Relaxed structures: P-3m1 BaMg2Bi2(0001) on P63/mmc BN(0001)

1 cell of BaMg2Bi2(0001) on 4 of BN(0001), with [2-1-10] along [11-20]; the film is strained by +3.0% and +3.0% in the plane and −1.9% along its normal. The learned potential PET-MAD placed the film on the substrate, for up to three pairs of terminations. DFT then relaxed up to 6 Å on each side of the interface, with the rest of the substrate held and the rest of the film rigid, and the same atoms of each slab alone.

The interface (24 B, 3 Ba, 6 Bi, 6 Mg and 24 N atoms), relaxed in r2SCAN+rVV10:
63
Lattice="5.0046 0 0 -2.5023 4.3341 0 0 0 56" pbc="T T F"
N 1.268 0.723 7.201
N 3.77 0.723 7.201
B 0.017 1.445 7.202
B 2.519 1.445 7.202
N 0.016 2.89 7.201
N 2.519 2.89 7.201
B -1.234 3.612 7.202
B 1.268 3.612 7.202
B 1.242 0.713 10.525
B 3.744 0.713 10.525
N -0.01 1.436 10.524
N 2.493 1.436 10.524
B -0.01 2.88 10.525
B 2.493 2.88 10.525
N -1.261 3.603 10.524
N 1.241 3.603 10.524
N 1.251 0.722 13.893
N 3.753 0.722 13.893
B 0 1.445 13.893
B 2.502 1.445 13.893
N 0 2.889 13.893
N 2.502 2.889 13.893
B -1.251 3.612 13.893
B 1.251 3.612 13.893
B 1.251 0.722 17.129
B 3.753 0.722 17.129
N 0 1.445 17.129
N 2.502 1.445 17.129
B 0 2.889 17.129
B 2.502 2.889 17.129
N -1.251 3.612 17.129
N 1.251 3.612 17.129
N 1.25 0.717 20.461
N 3.752 0.717 20.46
B -0.002 1.44 20.461
B 2.501 1.44 20.461
N -0.002 2.885 20.461
N 2.501 2.885 20.461
B -1.253 3.607 20.459
B 1.25 3.607 20.461
B 1.234 0.713 23.798
B 3.737 0.707 23.772
N -0.017 1.429 23.766
N 2.486 1.429 23.766
B -0.012 2.871 23.798
B 2.481 2.871 23.799
N 1.234 3.597 23.766
N -1.268 3.596 23.862
Mg -1.261 3.597 27.032
Bi 1.241 2.152 27.605
Ba 3.747 0.705 29.849
Bi -1.258 3.594 31.981
Mg 1.246 2.15 32.872
Mg -1.257 3.594 34.91
Bi 1.244 2.15 35.799
Ba 3.747 0.705 37.935
Bi -1.258 3.594 40.071
Mg 1.246 2.15 40.962
Mg -1.257 3.594 42.999
Bi 1.244 2.15 43.889
Ba 3.75 0.709 46.041
Bi -1.258 3.597 48.277
Mg 1.242 2.152 48.749

The strained slab of P-3m1 BaMg2Bi2(0001) alone (3 Ba, 6 Bi and 6 Mg atoms), relaxed in r2SCAN+rVV10:
15
Lattice="5.0046 0 0 -2.5023 4.3341 0 0 0 35.84" pbc="T T F"
Mg -1.264 3.598 7.066
Bi 1.238 2.154 7.572
Ba 3.744 0.707 9.837
Bi -1.259 3.597 11.963
Mg 1.244 2.153 12.854
Mg -1.259 3.597 14.892
Bi 1.243 2.153 15.782
Ba 3.745 0.708 17.917
Bi -1.259 3.597 20.053
Mg 1.244 2.153 20.944
Mg -1.259 3.597 22.982
Bi 1.243 2.153 23.871
Ba 3.748 0.712 26.024
Bi -1.26 3.6 28.259
Mg 1.24 2.155 28.732
